Relaxed structures: I4/mmm Hf3Te2(001) on Fm-3m Ir(100)

1 cell of Hf3Te2(001) on 2 of Ir(100), with [100] along [001]; the film is strained by +4.1% and +4.1% in the plane and −2.5% along its normal. The learned potential PET-MAD placed the film on the substrate, for up to three pairs of terminations. DFT then relaxed up to 6 Å on each side of the interface, with the rest of the substrate held and the rest of the film rigid, and the same atoms of each slab alone.

The interface (6 Hf, 14 Ir and 4 Te atoms), relaxed in r2SCAN+rVV10:
24
Lattice="2.71 2.71 0 -2.71 2.71 0 0 0 43.2" pbc="T T F"
Ir -2.705 2.704 7.51
Ir 0.005 2.704 7.51
Ir -1.352 4.062 9.334
Ir 1.358 4.062 9.334
Ir -2.709 2.709 11.262
Ir 0.001 2.709 11.262
Ir -1.355 1.355 13.193
Ir 1.355 1.355 13.193
Ir -2.703 2.71 15.114
Ir -0.006 2.71 15.113
Ir 1.355 1.36 17.024
Ir 1.355 4.061 17.025
Ir -2.638 2.711 18.906
Ir -0.072 2.711 18.904
Te 1.354 2.707 21.064
Hf -1.356 2.709 22.152
Hf 1.355 2.713 23.893
Hf -1.356 2.713 25.543
Te 1.352 2.71 26.828
Te -1.357 2.708 29.857
Hf 1.357 2.712 31.142
Hf -1.352 2.711 32.784
Hf 1.355 2.711 34.418
Te -1.353 2.708 35.709

The strained slab of I4/mmm Hf3Te2(001) alone (6 Hf and 4 Te atoms), relaxed in r2SCAN+rVV10:
10
Lattice="2.71 2.71 0 -2.71 2.71 0 0 0 28" pbc="T T F"
Te 1.353 2.715 6.57
Hf -1.357 2.715 7.867
Hf 1.353 2.715 9.525
Hf -1.357 2.715 11.2
Te 1.351 2.713 12.486
Te -1.359 2.711 15.514
Hf 1.356 2.714 16.799
Hf -1.353 2.714 18.441
Hf 1.354 2.713 20.075
Te -1.355 2.711 21.366
